Relaxed point defects in Au2ZrCd (Fm-3m)

Each is one defect in a periodic cell, named by the atoms that it adds and removes. Nearby atoms may have rearranged, and its site needn't be the most stable one. Unless it was free, the lattice is the bulk crystal's, which may come from another functional.

One Zr vacancy (Au24Cd12Zr11), relaxed in r2SCAN:
47
Lattice="0 6.7278 -6.7278 0 -6.7278 -6.7278 -10.0917 0 10.0917" pbc="T T T"
Cd -0.013 0 -10.218
Zr -3.334 0 -10.061
Au -1.654 -1.704 -8.414
Au -1.654 1.704 -8.414
Cd 0 -3.489 -6.728
Zr -3.369 -3.345 -6.727
Cd -3.335 0 -6.716
Zr 0 0 -6.728
Zr -3.369 3.345 -6.727
Cd 0 3.489 -6.728
Au -1.762 -4.973 -4.982
Au -1.643 -1.698 -5.039
Au -5.082 -1.627 -5.025
Au -5.082 1.627 -5.025
Au -1.643 1.698 -5.039
Au -1.762 4.973 -4.982
Zr 0 -3.364 -3.364
Cd -3.451 -3.342 -3.362
Cd -6.873 0 -3.354
Zr -3.33 0 -3.384
Cd -3.451 3.342 -3.362
Zr 0 3.364 -3.364
Au -5.046 -5.069 -1.682
Au -1.734 -1.744 -1.734
Au -5.046 -1.603 -1.682
Au -5.046 1.603 -1.682
Au -1.734 1.744 -1.734
Au -5.046 5.069 -1.682
Au -8.357 -1.744 -1.63
Au -8.357 1.744 -1.63
Cd -6.641 -3.342 -0.002
Zr -6.762 0 0.02
Cd -3.218 0 -0.01
Cd -6.641 3.342 -0.002
Au -8.33 -4.973 1.619
Au -8.33 4.973 1.619
Au -8.448 -1.698 1.675
Au -5.009 -1.627 1.661
Au -5.009 1.627 1.661
Au -8.448 1.698 1.675
Zr -6.723 -3.345 3.363
Cd -6.756 0 3.352
Zr -6.723 3.345 3.363
Au -8.437 -1.704 5.05
Au -8.437 1.704 5.05
Zr -6.758 0 6.697
Cd -10.079 0 6.854
